Relaxed structures: Im-3m Nb(100) on C2/m NbSb2(20-1)

10 cells of Nb(100) on 4 of NbSb2(20-1), with [02-1] along [010]; the film is strained by −0.7% and −0.8% in the plane and +1.1% along its normal. The learned potential PET-MAD placed the film on the substrate, for up to three pairs of terminations. DFT then relaxed up to 6 Å on each side of the interface, with the rest of the substrate held and the rest of the film rigid, and the same atoms of each slab alone.

The interface (Nb94Sb48), relaxed in r2SCAN+rVV10:
142
Lattice="-7.3157 0 0 0 -14.6091 0 0 0 38.4" pbc="T T F"
Sb -3.663 -8.088 6.714
Sb -0.005 -8.088 6.714
Sb -5.492 -0.784 6.714
Sb -1.834 -0.784 6.714
Sb -3.662 -12.195 6.964
Sb -0.004 -12.195 6.964
Sb -5.491 -4.891 6.964
Sb -1.833 -4.891 6.964
Nb -5.494 -10.085 7.784
Nb -1.836 -10.085 7.784
Nb -3.665 -2.781 7.784
Nb -0.007 -2.781 7.784
Nb -3.662 -14.484 8.881
Nb -0.005 -14.484 8.881
Nb -5.491 -7.18 8.881
Nb -1.833 -7.18 8.881
Sb -5.493 -12.398 9.428
Sb -1.835 -12.398 9.428
Sb -3.664 -5.094 9.428
Sb -0.006 -5.094 9.428
Sb -3.662 -9.25 9.814
Sb -0.004 -9.25 9.814
Sb -5.491 -1.945 9.814
Sb -1.833 -1.945 9.814
Sb -5.487 -7.352 11.789
Sb -1.829 -7.352 11.789
Sb -3.658 -0.048 11.789
Sb 0 -0.048 11.789
Sb -5.487 -11.511 12.11
Sb -1.829 -11.511 12.11
Sb -3.658 -4.207 12.11
Sb 0 -4.207 12.11
Nb -3.658 -9.428 12.744
Nb 0 -9.428 12.744
Nb -5.487 -2.124 12.744
Nb -1.829 -2.124 12.744
Nb -5.487 -13.8 13.898
Nb -1.829 -13.8 13.898
Nb -3.658 -6.495 13.898
Nb 0 -6.495 13.898
Sb -3.658 -11.717 14.532
Sb 0 -11.717 14.532
Sb -5.487 -4.412 14.532
Sb -1.829 -4.412 14.532
Sb -5.487 -8.571 14.853
Sb -1.829 -8.571 14.853
Sb -3.658 -1.267 14.853
Sb 0 -1.267 14.853
Sb -3.651 -6.75 16.833
Sb -7.309 -6.722 16.777
Sb -1.825 -13.982 16.859
Sb -5.517 -13.946 16.869
Sb -3.734 -10.861 17.242
Sb 0.001 -10.891 17.254
Sb -5.38 -3.562 17.25
Sb -1.862 -3.562 17.282
Nb -3.673 -1.403 17.709
Nb -1.837 -8.778 17.769
Nb -7.296 -1.471 17.787
Nb -5.54 -8.774 17.876
Nb -5.439 -5.891 18.863
Nb -1.809 -5.886 18.888
Nb -3.694 -13.13 19.003
Nb -0.055 -13.198 19.052
Sb -1.885 -11.043 19.628
Sb -7.151 -3.814 19.745
Sb -1.906 -0.836 19.743
Sb -0.094 -7.788 19.789
Sb -5.391 -0.706 19.803
Sb -5.666 -11.1 20.136
Sb -3.883 -7.96 20.159
Sb -3.493 -4.484 20.506
Nb -5.651 -5.782 21.807
Nb -7.185 -1.438 21.826
Nb -2.37 -13.922 21.91
Nb -5.197 -13.319 21.861
Nb -3.436 -10.355 21.916
Nb -1.888 -7.027 21.936
Nb -3.863 -2.13 21.869
Nb -0.614 -11.69 22.018
Nb -6.33 -8.828 22.06
Nb -1.139 -4.204 22.132
Nb -4.356 -7.901 23.497
Nb -6.11 -3.422 23.546
Nb -5.827 -10.914 23.624
Nb -1.432 -9.383 23.592
Nb -3.244 -4.917 23.558
Nb -0.12 -13.798 23.659
Nb -0.113 -6.424 23.713
Nb -1.747 -1.953 23.684
Nb -4.596 -0.528 23.735
Nb -3.018 -12.245 23.777
Nb -3.747 -10.054 25.244
Nb -6.674 -8.646 25.247
Nb -2.338 -7.172 25.23
Nb -5.279 -5.672 25.187
Nb -5.28 -12.993 25.311
Nb -0.802 -11.508 25.298
Nb -0.928 -4.222 25.319
Nb -3.871 -2.747 25.259
Nb -6.808 -1.334 25.283
Nb -2.326 -14.417 25.351
Nb -0.161 -13.723 26.932
Nb -3.087 -12.262 26.932
Nb -6.013 -10.801 26.932
Nb -1.624 -9.34 26.932
Nb -4.55 -7.879 26.932
Nb -0.161 -6.418 26.932
Nb -3.087 -4.957 26.932
Nb -6.013 -3.497 26.932
Nb -1.624 -2.036 26.932
Nb -4.55 -0.575 26.932
Nb -2.355 -14.453 28.608
Nb -5.281 -12.992 28.608
Nb -0.892 -11.531 28.608
Nb -3.818 -10.07 28.608
Nb -6.744 -8.61 28.608
Nb -2.355 -7.149 28.608
Nb -5.281 -5.688 28.608
Nb -0.892 -4.227 28.608
Nb -3.818 -2.766 28.608
Nb -6.744 -1.305 28.608
Nb -0.163 -13.726 30.278
Nb -3.089 -12.265 30.278
Nb -6.015 -10.804 30.278
Nb -1.626 -9.344 30.278
Nb -4.552 -7.883 30.278
Nb -0.163 -6.422 30.278
Nb -3.089 -4.961 30.278
Nb -6.015 -3.5 30.278
Nb -1.626 -2.039 30.278
Nb -4.552 -0.578 30.278
Nb -2.359 -14.462 31.766
Nb -5.285 -13.001 31.766
Nb -0.896 -11.54 31.766
Nb -3.822 -10.079 31.766
Nb -6.748 -8.619 31.766
Nb -2.359 -7.158 31.766
Nb -5.285 -5.697 31.766
Nb -0.896 -4.236 31.766
Nb -3.822 -2.775 31.766
Nb -6.748 -1.314 31.766

The strained slab of Im-3m Nb(100) alone (Nb70), relaxed in r2SCAN+rVV10:
70
Lattice="-7.3157 0 0 0 -14.6091 0 0 0 23.04" pbc="T T F"
Nb -2.344 -14.452 6.711
Nb -5.269 -12.992 6.712
Nb -0.88 -11.53 6.713
Nb -3.804 -10.069 6.712
Nb -6.729 -8.608 6.713
Nb -2.339 -7.147 6.712
Nb -5.263 -5.685 6.712
Nb -0.877 -4.226 6.712
Nb -3.804 -2.763 6.711
Nb -6.732 -1.305 6.712
Nb -0.144 -13.712 8.177
Nb -3.071 -12.251 8.178
Nb -5.997 -10.79 8.177
Nb -1.606 -9.329 8.178
Nb -4.532 -7.868 8.177
Nb -0.142 -6.407 8.177
Nb -3.069 -4.946 8.178
Nb -5.996 -3.485 8.177
Nb -1.607 -2.024 8.177
Nb -4.534 -0.563 8.178
Nb -2.336 -14.435 9.822
Nb -5.263 -12.974 9.821
Nb -0.873 -11.513 9.822
Nb -3.799 -10.052 9.822
Nb -6.725 -8.591 9.821
Nb -2.336 -7.13 9.822
Nb -5.262 -5.669 9.821
Nb -0.873 -4.208 9.821
Nb -3.799 -2.747 9.822
Nb -6.726 -1.287 9.821
Nb -0.139 -13.698 11.518
Nb -3.065 -12.237 11.518
Nb -5.991 -10.776 11.518
Nb -1.602 -9.315 11.518
Nb -4.528 -7.854 11.518
Nb -0.139 -6.393 11.518
Nb -3.065 -4.932 11.518
Nb -5.991 -3.471 11.518
Nb -1.602 -2.01 11.518
Nb -4.528 -0.55 11.518
Nb -2.333 -14.428 13.194
Nb -5.259 -12.967 13.194
Nb -0.869 -11.506 13.194
Nb -3.796 -10.045 13.194
Nb -6.722 -8.585 13.194
Nb -2.333 -7.124 13.194
Nb -5.259 -5.663 13.194
Nb -0.869 -4.202 13.194
Nb -3.796 -2.741 13.194
Nb -6.722 -1.28 13.194
Nb -0.14 -13.701 14.864
Nb -3.067 -12.24 14.864
Nb -5.993 -10.779 14.864
Nb -1.603 -9.318 14.864
Nb -4.53 -7.857 14.864
Nb -0.14 -6.397 14.864
Nb -3.067 -4.936 14.864
Nb -5.993 -3.475 14.864
Nb -1.603 -2.014 14.864
Nb -4.53 -0.553 14.864
Nb -2.337 -14.437 16.352
Nb -5.263 -12.976 16.352
Nb -0.873 -11.515 16.352
Nb -3.8 -10.054 16.352
Nb -6.726 -8.594 16.352
Nb -2.337 -7.133 16.352
Nb -5.263 -5.672 16.352
Nb -0.873 -4.211 16.352
Nb -3.8 -2.75 16.352
Nb -6.726 -1.289 16.352
